Relaxed surfaces of Pd43Se6 (Cmm2)

Miller indices refer to the conventional cell with roughly a = 5.5 Å, b = 16.6 Å, c = 17.4 Å. A slab's termination, or an adsorbate's site, needn't be the most stable one. Unless it was free, the lattice is the bulk crystal's, which may come from another functional.

A (001) slab (Pd43Se6, net moment 10.4 μB), relaxed in r2SCAN+rVV10 with the first 18 atoms held:
49
Lattice="5.538 0 0 2.769 8.3005 0 0 0 29.4418" pbc="T T F"
Pd 1.385 1.386 12.577
Pd 4.153 1.386 12.577
Pd 1.384 4.15 12.584
Pd 4.153 4.15 12.584
Pd 4.154 6.915 12.577
Pd 6.922 6.915 12.577
Pd 0 0 14.524
Pd 2.769 0 14.482
Pd 2.769 2.765 14.525
Pd 5.538 2.766 14.484
Pd 2.769 5.534 14.484
Pd 5.538 5.536 14.525
Pd 1.383 1.386 16.429
Pd 4.155 1.386 16.429
Pd 1.384 4.15 16.425
Pd 4.153 4.15 16.425
Pd 4.152 6.915 16.429
Pd 6.924 6.915 16.429
Se 0 0 7.183
Se 2.769 2.767 7.183
Se 5.538 5.533 7.183
Pd 1.385 1.383 8.656
Pd 4.153 1.383 8.656
Pd 1.384 4.15 8.656
Pd 4.153 4.15 8.656
Pd 4.154 6.917 8.656
Pd 6.922 6.917 8.656
Pd 0 0 10.594
Pd 2.769 2.768 10.594
Pd 5.538 5.532 10.594
Pd 2.769 0 10.677
Pd 5.538 2.769 10.677
Pd 2.769 5.532 10.677
Pd 0 0 18.321
Pd 2.769 2.784 18.338
Pd 5.538 5.516 18.338
Pd 2.769 0 18.383
Pd 5.538 2.787 18.418
Pd 2.769 5.513 18.418
Pd 1.408 1.4 20.303
Pd 4.13 1.4 20.303
Pd 4.177 6.9 20.303
Pd 6.899 6.9 20.303
Pd 1.384 4.15 20.423
Pd 4.153 4.15 20.423
Se 2.769 0 21.89
Se 5.538 2.663 21.88
Se 2.769 5.637 21.88
Pd 0 0 22.275
